Relaxed structures: P42/mnm MgF2(110) on Ibam Ba2ZnBi2(110)

3 cells of MgF2(110) on 1 of Ba2ZnBi2(110), with [1-1-1] along [001]; the film is strained by +0.2% and −3.1% in the plane and +1.1% along its normal. The learned potential PET-MAD placed the film on the substrate, for up to three pairs of terminations. DFT then relaxed up to 6 Å on each side of the interface, with the rest of the substrate held and the rest of the film rigid, and the same atoms of each slab alone.

The strained slab of P42/mnm MgF2(110) alone (72 F and 36 Mg atoms), relaxed in r2SCAN+rVV10:
108
Lattice="7.094 0 0 -3.547 8.0675 0 0 0 33.6" pbc="T T F"
F 0.101 2.429 7.248
F -1.08 5.118 7.248
F -2.263 7.807 7.248
Mg 0.692 1.084 8.413
Mg -0.49 3.773 8.413
Mg -1.673 6.463 8.413
F 5.96 0.243 8.477
F 2.519 1.925 8.479
F 4.778 2.932 8.478
F 1.336 4.614 8.479
F 3.595 5.621 8.477
F 0.154 7.304 8.48
Mg 4.24 1.084 8.683
Mg 3.057 3.773 8.683
Mg 1.875 6.462 8.683
F 0.102 2.429 9.847
F -1.081 5.118 9.847
F -2.263 7.807 9.847
F 4.241 1.084 10.598
F 3.059 3.773 10.598
F 1.877 6.463 10.598
Mg 0.103 2.429 11.826
Mg -1.08 5.118 11.826
Mg -2.262 7.807 11.826
F 6.604 0.556 11.872
F 1.878 1.612 11.867
Mg 3.65 2.429 11.912
F 5.422 3.245 11.872
F 0.695 4.301 11.867
Mg 2.467 5.118 11.912
F 4.239 5.935 11.872
F -0.487 6.99 11.867
Mg 1.285 7.807 11.912
F 4.239 1.083 13.187
F 3.056 3.772 13.187
F 1.874 6.461 13.187
F 0.107 2.431 13.857
F -1.076 5.12 13.857
F -2.258 7.809 13.857
F 6.013 0.263 15.161
Mg 0.695 1.085 15.16
Mg 4.241 1.085 15.16
F 2.47 1.906 15.16
F 4.831 2.952 15.161
Mg -0.488 3.774 15.16
Mg 3.059 3.774 15.16
F 1.288 4.595 15.16
F 3.648 5.641 15.161
Mg -1.67 6.463 15.16
Mg 1.876 6.463 15.16
F 0.106 7.284 15.16
F 0.101 2.428 16.464
F -1.082 5.117 16.464
F -2.264 7.806 16.464
F 4.245 1.087 17.134
F 3.063 3.776 17.134
F 1.88 6.465 17.134
F 6.608 0.561 18.437
F 1.875 1.608 18.438
Mg 0.103 2.43 18.437
Mg 3.65 2.429 18.437
F 5.426 3.251 18.437
F 0.692 4.297 18.438
Mg -1.079 5.119 18.437
Mg 2.468 5.119 18.437
F 4.244 5.94 18.437
F -0.49 6.986 18.438
Mg -2.262 7.808 18.437
Mg 1.286 7.808 18.437
F 4.239 1.083 19.741
F 3.056 3.772 19.741
F 1.874 6.461 19.741
F 0.107 2.431 20.411
F -1.076 5.12 20.411
F -2.258 7.809 20.411
F 6.015 0.267 21.724
Mg 0.694 1.085 21.682
F 2.465 1.9 21.729
F 4.833 2.957 21.724
Mg -0.488 3.774 21.682
F 1.283 4.59 21.729
F 3.651 5.646 21.724
Mg -1.671 6.463 21.682
F 0.101 7.279 21.729
Mg 4.24 1.084 21.767
Mg 3.058 3.773 21.767
Mg 1.875 6.463 21.767
F 0.104 2.429 22.997
F -1.078 5.118 22.997
F -2.261 7.807 22.997
F 4.244 1.087 23.751
F 3.062 3.776 23.751
F 1.879 6.465 23.751
Mg 0.104 2.43 24.903
Mg -1.079 5.119 24.903
Mg -2.261 7.808 24.903
F 6.66 0.582 25.126
F 1.825 1.59 25.127
F 5.478 3.271 25.126
F 0.643 4.279 25.127
F 4.295 5.96 25.126
F -0.539 6.968 25.127
Mg 3.651 2.432 25.171
Mg 2.468 5.121 25.171
Mg 1.286 7.81 25.171
F 4.241 1.086 26.352
F 3.058 3.775 26.352
F 1.876 6.464 26.352
